Relaxed structures from a DFT study of the reaction MoO2Cl2 → MoO2Cl* + Cl* (dissociative adsorption) on bare W(110)

They can include metastable forms and reference structures, such as a clean host or a free molecule. Learned potentials proposed many of the starting structures, and made any amorphous part.

A slab (Cl2MoO2W64), relaxed in r2SCAN+rVV10 with the first 32 atoms held:
69
Lattice="10.9511 0 0 -3.6504 10.3248 0 0 0 25" pbc="T T F"
W 0.913 1.291 6
W 3.65 1.291 6
W 6.388 1.291 6
W 9.126 1.291 6
W 0 3.872 6
W 2.738 3.872 6
W 5.475 3.872 6
W 8.213 3.872 6
W -0.913 6.453 6
W 1.825 6.453 6
W 4.563 6.453 6
W 7.301 6.453 6
W -1.825 9.034 6
W 0.913 9.034 6
W 3.65 9.034 6
W 6.388 9.034 6
W 0 0 8.235
W 2.738 0 8.235
W 5.476 0 8.235
W 8.213 0 8.235
W -0.913 2.581 8.235
W 1.825 2.581 8.235
W 4.563 2.581 8.235
W 7.301 2.581 8.235
W -1.825 5.162 8.235
W 0.913 5.162 8.235
W 3.65 5.162 8.235
W 6.388 5.162 8.235
W -2.738 7.744 8.235
W 0 7.744 8.235
W 2.738 7.744 8.235
W 5.475 7.744 8.235
W 0.875 9 10.434
W 0.919 1.279 10.499
W 3.652 1.27 10.503
W 6.394 1.304 10.473
W 9.109 1.305 10.499
W 0.012 3.861 10.471
W 2.754 3.857 10.475
W 5.503 3.884 10.461
W 8.23 3.884 10.466
W -0.915 6.443 10.486
W 1.835 6.441 10.459
W 4.568 6.458 10.467
W 7.298 6.469 10.477
W -1.846 9.038 10.48
W 3.648 9.045 10.466
W 6.369 9.055 10.492
W 10.945 0 12.646
W -0.884 2.58 12.635
W 1.815 2.591 12.641
W -1.815 5.175 12.6
W 0.934 5.151 12.636
W 3.647 5.182 12.619
W 6.392 5.201 12.611
W -0.005 7.688 12.59
W 2.742 7.706 12.602
W -2.745 7.774 12.635
W 5.466 7.758 12.632
W 1.812 10.223 12.58
W 7.339 2.618 12.745
W 8.146 0.005 12.815
W 4.558 2.696 12.774
W -0.901 10.306 12.757
O 0.61 10.3 14.207
Mo 5.911 1.182 14.685
O 4.56 2.508 14.679
Cl 7.445 3.064 15.172
Cl 4.234 10.119 15.315

A slab (Cl2MoO2W64), relaxed in r2SCAN+rVV10 with the first 32 atoms held:
69
Lattice="10.9511 0 0 -3.6504 10.3248 0 0 0 25" pbc="T T F"
W 0.913 1.291 6
W 3.65 1.291 6
W 6.388 1.291 6
W 9.126 1.291 6
W 0 3.872 6
W 2.738 3.872 6
W 5.475 3.872 6
W 8.213 3.872 6
W -0.913 6.453 6
W 1.825 6.453 6
W 4.563 6.453 6
W 7.301 6.453 6
W -1.825 9.034 6
W 0.913 9.034 6
W 3.65 9.034 6
W 6.388 9.034 6
W 0 0 8.235
W 2.738 0 8.235
W 5.476 0 8.235
W 8.213 0 8.235
W -0.913 2.581 8.235
W 1.825 2.581 8.235
W 4.563 2.581 8.235
W 7.301 2.581 8.235
W -1.825 5.162 8.235
W 0.913 5.162 8.235
W 3.65 5.162 8.235
W 6.388 5.162 8.235
W -2.738 7.744 8.235
W 0 7.744 8.235
W 2.738 7.744 8.235
W 5.475 7.744 8.235
W 0.918 1.291 10.477
W 3.662 1.268 10.496
W 6.383 1.294 10.496
W 9.125 1.297 10.483
W 0.01 3.874 10.46
W 2.748 3.863 10.483
W 5.496 3.873 10.473
W 8.235 3.881 10.459
W 1.83 6.447 10.472
W -0.911 6.454 10.481
W 4.564 6.451 10.476
W 7.295 6.454 10.481
W -1.83 9.021 10.466
W 0.9 9.021 10.472
W 3.636 9.042 10.486
W 6.384 9.036 10.473
W -1.819 5.171 12.615
W 0.919 5.151 12.63
W 3.657 5.164 12.629
W 6.385 5.169 12.648
W -2.726 7.746 12.637
W -0.002 7.743 12.621
W 2.736 7.718 12.632
W 5.483 7.761 12.635
W -3.628 10.291 12.603
W 2.75 0.002 12.689
W -0.886 2.565 12.666
W 1.773 2.616 12.658
W 7.278 2.64 12.662
W 4.6 10.323 12.666
W 4.572 2.6 12.751
W 1.864 10.221 12.787
O 3.063 1.645 13.867
O 5.388 0.153 14.739
Cl 8.601 1.765 14.732
Mo 6.082 1.848 14.814
Cl 5.809 3.396 16.468

A slab (Cl2MoO2W64), relaxed in r2SCAN+rVV10 with the first 32 atoms held:
69
Lattice="10.9511 0 0 -3.6504 10.3248 0 0 0 25" pbc="T T F"
W 0.913 1.291 6
W 3.65 1.291 6
W 6.388 1.291 6
W 9.126 1.291 6
W 0 3.872 6
W 2.738 3.872 6
W 5.476 3.872 6
W 8.213 3.872 6
W -0.913 6.453 6
W 1.825 6.453 6
W 4.563 6.453 6
W 7.301 6.453 6
W -1.825 9.034 6
W 0.913 9.034 6
W 3.65 9.034 6
W 6.388 9.034 6
W 0 0 8.235
W 2.738 0 8.235
W 5.476 0 8.235
W 8.213 0 8.235
W -0.913 2.581 8.235
W 1.825 2.581 8.235
W 4.563 2.581 8.235
W 7.301 2.581 8.235
W -1.825 5.162 8.235
W 0.913 5.162 8.235
W 3.65 5.162 8.235
W 6.388 5.162 8.235
W -2.738 7.744 8.235
W 0 7.744 8.235
W 2.738 7.744 8.235
W 5.476 7.744 8.235
W 3.639 1.25 10.453
W 0.909 1.285 10.478
W 6.374 1.289 10.486
W 9.117 1.301 10.482
W 0.002 3.87 10.471
W 2.731 3.873 10.474
W 5.509 3.889 10.457
W 8.217 3.883 10.472
W 1.839 6.442 10.486
W 4.573 6.444 10.49
W -0.909 6.452 10.484
W 7.306 6.46 10.476
W -1.829 9.019 10.472
W 0.907 9.023 10.482
W 3.632 9.043 10.485
W 6.391 9.036 10.468
W 4.509 2.554 12.548
W 0.008 0.003 12.626
W -0.889 2.569 12.635
W -1.819 5.172 12.611
W 0.941 5.151 12.644
W 2.748 7.728 12.64
W -2.72 7.752 12.627
W 0.018 7.769 12.632
W 5.493 7.751 12.618
W 4.6 10.297 12.608
W 2.751 0.011 12.68
W 1.782 2.618 12.67
W 7.284 2.604 12.724
W 3.645 5.182 12.71
W 6.391 5.155 12.705
W 1.906 10.249 12.91
O 3.131 1.7 13.903
Mo 5.568 2.204 14.701
O 5.385 0.326 14.78
Cl 5.083 4.801 14.937
Cl 7.9 2.445 15.199

A slab (Cl2MoO2W64), relaxed in r2SCAN+rVV10 with the first 32 atoms held:
69
Lattice="10.9511 0 0 -3.6504 10.3248 0 0 0 25" pbc="T T F"
W 0.913 1.291 6
W 3.65 1.291 6
W 6.388 1.291 6
W 9.126 1.291 6
W 0 3.872 6
W 2.738 3.872 6
W 5.475 3.872 6
W 8.213 3.872 6
W -0.913 6.453 6
W 1.825 6.453 6
W 4.563 6.453 6
W 7.301 6.453 6
W -1.825 9.034 6
W 0.913 9.034 6
W 3.65 9.034 6
W 6.388 9.034 6
W 0 0 8.235
W 2.738 0 8.235
W 5.476 0 8.235
W 8.213 0 8.235
W -0.913 2.581 8.235
W 1.825 2.581 8.235
W 4.563 2.581 8.235
W 7.301 2.581 8.235
W -1.825 5.162 8.235
W 0.913 5.162 8.235
W 3.65 5.162 8.235
W 6.388 5.162 8.235
W -2.738 7.744 8.235
W 0 7.744 8.235
W 2.738 7.744 8.235
W 5.475 7.744 8.235
W 8.234 3.898 10.428
W 0.907 1.289 10.476
W 3.644 1.276 10.47
W 6.371 1.289 10.486
W 9.12 1.302 10.48
W 0.014 3.868 10.475
W 2.751 3.852 10.486
W 5.48 3.87 10.496
W 1.836 6.446 10.482
W 4.567 6.45 10.484
W -0.908 6.453 10.474
W 7.291 6.464 10.483
W -1.833 9.033 10.48
W 0.901 9.023 10.458
W 3.655 9.041 10.497
W 6.375 9.054 10.475
W 2.735 0.005 12.626
W -0.891 2.576 12.641
W 1.816 2.57 12.636
W 7.353 2.63 12.63
W -1.82 5.163 12.604
W 0.924 5.163 12.641
W 6.458 5.15 12.648
W -0.013 7.742 12.624
W 2.689 7.715 12.618
W -2.728 7.753 12.63
W 1.77 10.308 12.648
W 7.268 10.313 12.632
W 3.62 5.183 12.67
W 5.463 7.746 12.668
W 4.548 10.278 12.759
W 4.519 2.575 12.867
O 3.206 10.084 14.289
Cl 5.152 6.006 14.562
Mo 6.468 1.621 14.702
O 4.826 2.54 14.761
Cl 7.729 2.045 16.569

A slab (Cl2MoO2W64), relaxed in r2SCAN+rVV10 with the first 32 atoms held:
69
Lattice="10.9511 0 0 -3.6504 10.3248 0 0 0 25" pbc="T T F"
W 0.913 1.291 6
W 3.65 1.291 6
W 6.388 1.291 6
W 9.126 1.291 6
W 0 3.872 6
W 2.738 3.872 6
W 5.475 3.872 6
W 8.213 3.872 6
W -0.913 6.453 6
W 1.825 6.453 6
W 4.563 6.453 6
W 7.301 6.453 6
W -1.825 9.034 6
W 0.913 9.034 6
W 3.65 9.034 6
W 6.388 9.034 6
W 0 0 8.235
W 2.738 0 8.235
W 5.476 0 8.235
W 8.213 0 8.235
W -0.913 2.581 8.235
W 1.825 2.581 8.235
W 4.563 2.581 8.235
W 7.301 2.581 8.235
W -1.825 5.162 8.235
W 0.913 5.162 8.235
W 3.65 5.162 8.235
W 6.388 5.162 8.235
W -2.738 7.744 8.235
W 0 7.744 8.235
W 2.738 7.744 8.235
W 5.475 7.744 8.235
W 8.229 3.885 10.445
W 0.91 1.293 10.473
W 3.662 1.273 10.485
W 6.364 1.3 10.493
W 9.116 1.297 10.479
W 0.004 3.869 10.472
W 2.744 3.86 10.474
W 5.482 3.879 10.492
W 1.83 6.446 10.471
W -0.913 6.45 10.472
W 4.561 6.457 10.487
W 7.292 6.462 10.489
W -1.831 9.032 10.48
W 0.906 9.02 10.455
W 3.637 9.049 10.488
W 6.382 9.046 10.467
W 2.721 0.001 12.611
W 8.239 0.004 12.639
W -0.906 2.582 12.64
W 1.809 2.584 12.628
W 6.463 5.147 12.647
W 0.924 5.163 12.635
W 9.123 5.156 12.619
W -2.727 7.75 12.631
W -0.013 7.73 12.618
W 2.686 7.761 12.62
W 7.285 10.321 12.63
W 7.311 2.589 12.68
W 3.611 5.188 12.655
W 5.454 7.797 12.676
W 4.51 2.625 12.788
W 1.817 10.274 12.811
Cl 5.135 6.033 14.539
O 5.62 0.019 14.764
O 4.665 2.679 14.769
Mo 6.243 1.765 14.866
Cl 7.805 2.33 16.422

A slab (Cl2MoO2W64), relaxed in r2SCAN+rVV10 with the first 32 atoms held:
69
Lattice="10.9511 0 0 -3.6504 10.3248 0 0 0 25" pbc="T T F"
W 0.913 1.291 6
W 3.65 1.291 6
W 6.388 1.291 6
W 9.126 1.291 6
W 0 3.872 6
W 2.738 3.872 6
W 5.476 3.872 6
W 8.213 3.872 6
W -0.913 6.453 6
W 1.825 6.453 6
W 4.563 6.453 6
W 7.301 6.453 6
W -1.825 9.034 6
W 0.913 9.034 6
W 3.65 9.034 6
W 6.388 9.034 6
W 0 0 8.235
W 2.738 0 8.235
W 5.476 0 8.235
W 8.213 0 8.235
W -0.913 2.581 8.235
W 1.825 2.581 8.235
W 4.563 2.581 8.235
W 7.301 2.581 8.235
W -1.825 5.162 8.235
W 0.913 5.162 8.235
W 3.65 5.162 8.235
W 6.388 5.162 8.235
W -2.738 7.744 8.235
W 0 7.744 8.235
W 2.738 7.744 8.235
W 5.476 7.744 8.235
W 0.919 1.286 10.485
W 3.645 1.264 10.461
W 6.386 1.287 10.494
W 9.132 1.28 10.468
W 0.004 3.879 10.478
W 2.732 3.882 10.467
W 5.468 3.879 10.481
W 8.216 3.871 10.494
W -0.901 6.443 10.47
W 1.832 6.448 10.489
W 4.558 6.458 10.474
W 7.325 6.461 10.456
W -1.824 9.034 10.494
W 0.923 9.028 10.474
W 3.641 9.033 10.481
W 6.382 9.028 10.465
W 10.047 2.545 12.611
W 1.804 2.587 12.65
W 4.505 2.625 12.617
W 0.861 5.131 12.63
W 6.327 5.22 12.632
W -2.722 7.715 12.604
W 0.004 7.728 12.637
W 2.736 7.794 12.627
W 5.491 7.751 12.632
W -0.834 10.272 12.64
W 4.658 10.307 12.622
W 5.517 0.06 12.723
W 7.415 2.496 12.738
W 9.084 5.105 12.727
W -3.641 10.305 12.701
W 3.621 5.18 12.773
O 5.886 1.868 14.027
O 7.51 4.167 14.027
Mo 5.374 3.95 14.537
Cl 1.553 0.866 14.571
Cl 3.583 5.193 15.378
